Relaxed surfaces of MoN (P63mc)

Miller indices refer to the conventional cell with roughly a = 5.7 Å, c = 5.6 Å. A slab's termination, or an adsorbate's site, needn't be the most stable one. Unless it was free, the lattice is the bulk crystal's, which may come from another functional.

A (10-10) slab (16 Mo and 16 N atoms), relaxed in r2SCAN with the first 12 atoms held:
32
Lattice="5.6375 0 0 0 5.737 0 0 0 23.6897" pbc="T T F"
Mo 2.83 0 10.463
Mo 2.792 2.868 10.604
Mo 5.611 2.868 10.604
Mo 0.011 0 10.745
N 1.456 1.436 11.431
N 1.456 4.301 11.431
N 4.096 0 12.26
N 4.275 2.868 12.258
Mo 0.011 1.312 13.018
Mo 0.011 4.425 13.018
Mo 2.83 1.556 13.159
Mo 2.83 4.181 13.159
N 4.252 0 7.473
N 4.2 2.868 7.472
Mo 2.877 1.3 8.249
Mo 5.591 1.604 8.22
Mo 5.591 4.133 8.22
Mo 2.877 4.437 8.249
N 1.318 0 8.906
N 1.487 2.868 8.883
N 4.253 1.428 9.823
N 4.253 4.309 9.823
N 1.476 0 13.853
N 1.251 2.868 13.879
N 4.256 1.43 14.837
N 4.256 4.307 14.837
Mo 0.029 0 15.368
Mo 2.874 2.868 15.396
Mo 2.713 0 15.474
Mo 0.193 2.868 15.687
N 1.413 1.437 16.225
N 1.413 4.3 16.225

A (10-10) slab (16 Mo and 16 N atoms), relaxed in r2SCAN with the first 16 atoms held:
32
Lattice="5.6375 0 0 0 5.737 0 0 0 23.6897" pbc="T T F"
N 4.252 0 6.223
N 4.2 2.868 6.222
Mo 2.877 1.3 6.999
Mo 5.591 1.604 6.97
Mo 5.591 4.133 6.97
Mo 2.877 4.437 6.999
N 1.487 2.868 7.633
N 1.318 0 7.656
N 4.253 1.428 8.573
N 4.253 4.309 8.573
Mo 2.83 0 9.213
Mo 2.792 2.868 9.354
Mo 5.611 2.868 9.354
Mo 0.011 0 9.495
N 1.456 1.436 10.181
N 1.456 4.301 10.181
N 4.143 0 11.034
N 4.277 2.868 11.032
Mo 5.631 1.394 11.887
Mo 2.85 1.473 11.918
Mo 2.85 4.264 11.918
Mo 5.631 4.343 11.887
N 1.454 0 12.596
N 1.382 2.868 12.609
N 4.242 1.434 13.732
N 4.242 4.303 13.732
Mo 0.092 0 14.174
Mo 2.744 0 14.178
Mo 0.109 2.868 14.204
Mo 2.762 2.868 14.161
N 1.419 1.435 14.956
N 1.419 4.302 14.956

A (10-10) slab (16 Mo and 16 N atoms), relaxed in r2SCAN with the first 16 atoms held:
32
Lattice="5.6375 0 0 0 5.737 0 0 0 23.6897" pbc="T T F"
N 1.413 1.437 6.215
N 1.413 4.3 6.215
Mo 0.193 2.868 6.753
Mo 2.713 0 6.966
Mo 2.874 2.868 7.043
Mo 0.029 0 7.072
N 4.256 1.43 7.602
N 4.256 4.307 7.602
N 1.476 0 8.587
N 1.251 2.868 8.56
Mo 2.83 1.556 9.281
Mo 2.83 4.181 9.281
Mo 0.011 1.312 9.422
Mo 0.011 4.425 9.422
N 4.096 0 10.179
N 4.275 2.868 10.181
N 1.436 1.456 11.022
N 1.436 4.281 11.022
Mo 0.024 0 11.789
Mo 2.799 2.868 11.884
Mo 5.634 2.868 11.929
Mo 2.801 0 11.952
N 4.239 1.42 12.633
N 4.239 4.317 12.633
N 1.318 0 13.609
N 1.463 2.868 13.62
Mo 2.863 1.316 14.189
Mo 5.555 1.573 14.233
Mo 5.555 4.164 14.233
Mo 2.863 4.421 14.189
N 4.242 0 14.973
N 4.18 2.868 14.98

A (10-10) slab with N added as an adsorbate (32 Mo and 33 N atoms), relaxed in r2SCAN with the first 32 atoms held:
65
Lattice="5.6375 5.737 0 -5.6375 5.737 0 0 0 23.6897" pbc="T T F"
N -1.438 2.868 6.222
N -1.385 5.737 6.223
N 4.252 5.737 6.223
N -1.438 8.605 6.222
Mo -0.046 1.604 6.97
Mo -0.046 4.133 6.97
Mo -2.761 4.437 6.999
Mo 2.877 4.437 6.999
Mo -2.761 7.037 6.999
Mo 2.877 7.037 6.999
Mo -0.046 7.341 6.97
Mo -0.046 9.87 6.97
N 1.487 2.868 7.633
N 1.487 8.605 7.633
N -4.32 5.737 7.656
N 1.318 5.737 7.656
N -1.384 1.428 8.573
N -1.384 4.309 8.573
N -1.384 7.165 8.573
N -1.384 10.046 8.573
Mo -2.808 5.737 9.213
Mo 2.83 5.737 9.213
Mo -0.026 2.868 9.354
Mo 2.792 2.868 9.354
Mo -0.026 8.605 9.354
Mo 2.792 8.605 9.354
Mo -5.627 5.737 9.495
Mo 0.011 5.737 9.495
N -4.182 4.301 10.181
N 1.456 4.301 10.181
N -4.182 7.173 10.181
N 1.456 7.173 10.181
N -1.339 2.881 11.018
N 4.109 5.737 11.039
N -1.521 5.764 11.04
N -1.339 8.62 11.043
Mo 0.007 1.345 11.816
Mo -0.001 4.412 11.811
Mo -2.788 4.214 11.94
Mo 2.832 4.227 11.931
Mo -0.003 7.129 11.888
Mo -2.799 7.257 11.933
Mo 2.861 7.285 11.944
Mo -0.02 10.134 11.892
N 1.328 2.88 12.622
N -4.162 5.748 12.625
N 1.47 5.751 12.623
N 1.336 8.626 12.619
N -1.364 1.418 13.547
N -1.318 4.309 13.555
N -1.465 7.182 13.725
N -1.374 10.013 13.715
Mo 2.65 2.927 14.174
Mo -2.893 5.641 14.204
Mo 2.735 5.632 14.203
Mo -5.551 5.782 14.187
Mo 0.08 5.815 14.163
Mo 0.11 8.518 14.205
Mo -2.829 2.942 14.309
Mo -0.116 2.794 14.733
N 1.338 4.315 14.998
N -4.209 7.16 15
N 1.448 7.175 14.957
N 1.369 10.028 14.975
N -1.381 2.87 15.901

A (10-10) slab with N added as an adsorbate (32 Mo and 33 N atoms), relaxed in r2SCAN with the first 32 atoms held:
65
Lattice="5.6375 5.737 0 -5.6375 5.737 0 0 0 23.6897" pbc="T T F"
N -4.224 4.3 6.215
N 1.413 4.3 6.215
N -4.224 7.174 6.215
N 1.413 7.174 6.215
Mo 0.193 2.868 6.753
Mo 0.193 8.605 6.753
Mo -2.763 2.868 7.043
Mo -2.925 5.737 6.966
Mo 2.713 5.737 6.966
Mo -2.763 8.605 7.043
Mo -5.608 5.737 7.072
Mo 0.029 5.737 7.072
N -1.382 1.43 7.602
N -1.382 4.307 7.602
N -1.382 7.167 7.602
N -1.382 10.044 7.602
N 1.251 2.868 8.56
N -4.162 5.737 8.587
N 1.476 5.737 8.587
N 1.251 8.605 8.56
Mo -2.808 4.181 9.281
Mo 2.83 4.181 9.281
Mo -2.808 7.293 9.281
Mo 2.83 7.293 9.281
Mo 0.011 1.312 9.422
Mo 0.011 4.425 9.422
Mo 0.011 7.049 9.422
Mo 0.011 10.162 9.422
N -1.363 2.868 10.181
N -1.541 5.737 10.179
N 4.096 5.737 10.179
N -1.363 8.605 10.181
N 1.399 4.279 11.017
N -4.142 7.175 11.03
N 1.474 7.187 11.029
N 1.402 10.016 11.026
Mo 0.026 0.055 11.797
Mo 0.006 5.795 11.754
Mo -0.003 2.78 11.868
Mo -2.825 2.925 11.91
Mo 2.794 2.943 11.917
Mo 0.012 8.551 11.918
Mo 2.797 5.644 11.986
Mo -2.827 5.662 11.952
N -1.344 4.291 12.627
N 4.192 7.149 12.626
N -1.429 7.158 12.645
N -1.334 10.044 12.617
N 1.413 2.86 13.529
N 1.29 5.747 13.538
N -4.291 5.715 13.626
N 1.492 8.618 13.642
Mo -0.067 1.572 14.214
Mo -2.657 4.398 14.183
Mo -2.753 6.998 14.203
Mo 2.88 7.032 14.195
Mo -0.067 7.338 14.22
Mo -0.086 9.915 14.192
Mo 2.84 4.412 14.37
Mo 0.122 4.198 14.673
N -1.435 2.851 15.002
N 4.284 5.732 14.977
N -1.343 5.757 15.012
N -1.454 8.612 14.967
N 1.405 4.319 15.854

A (10-10) slab (32 Mo and 32 N atoms), relaxed in r2SCAN with the first 32 atoms held:
64
Lattice="5.6375 5.737 0 -5.6375 5.737 0 0 0 23.6897" pbc="T T F"
N -1.438 2.868 6.222
N -1.385 5.737 6.223
N 4.252 5.737 6.223
N -1.438 8.605 6.222
Mo -0.046 1.604 6.97
Mo -0.046 4.133 6.97
Mo -2.761 4.437 6.999
Mo 2.877 4.437 6.999
Mo -2.761 7.037 6.999
Mo 2.877 7.037 6.999
Mo -0.046 7.341 6.97
Mo -0.046 9.87 6.97
N 1.487 2.868 7.633
N 1.487 8.605 7.633
N -4.32 5.737 7.656
N 1.318 5.737 7.656
N -1.384 1.428 8.573
N -1.384 4.309 8.573
N -1.384 7.165 8.573
N -1.384 10.046 8.573
Mo -2.808 5.737 9.213
Mo 2.83 5.737 9.213
Mo -0.026 2.868 9.354
Mo 2.792 2.868 9.354
Mo -0.026 8.605 9.354
Mo 2.792 8.605 9.354
Mo -5.627 5.737 9.495
Mo 0.011 5.737 9.495
N -4.182 4.301 10.181
N 1.456 4.301 10.181
N -4.182 7.173 10.181
N 1.456 7.173 10.181
N -1.352 2.891 11.033
N -1.498 5.762 11.035
N 4.14 5.762 11.035
N -1.353 8.628 11.033
Mo 0.001 1.416 11.887
Mo -2.785 4.278 11.918
Mo 2.852 4.277 11.917
Mo -0.006 4.377 11.879
Mo -2.783 7.239 11.915
Mo 0.001 7.153 11.887
Mo 2.854 7.239 11.915
Mo -0.006 10.115 11.879
N 1.377 2.898 12.62
N -4.178 5.764 12.607
N 1.46 5.764 12.606
N 1.377 8.635 12.62
N -1.351 4.302 13.724
N -1.427 7.17 13.704
N 4.211 7.17 13.704
N -1.351 10.039 13.725
Mo 0.117 2.79 14.22
Mo -2.864 2.917 14.162
Mo 2.773 2.917 14.162
Mo -2.887 5.684 14.181
Mo 2.75 5.683 14.18
Mo -5.543 5.786 14.179
Mo 0.095 5.786 14.179
Mo 0.117 8.527 14.219
N 1.397 4.308 14.957
N -4.18 7.178 14.966
N 1.459 7.178 14.965
N 1.398 10.046 14.958
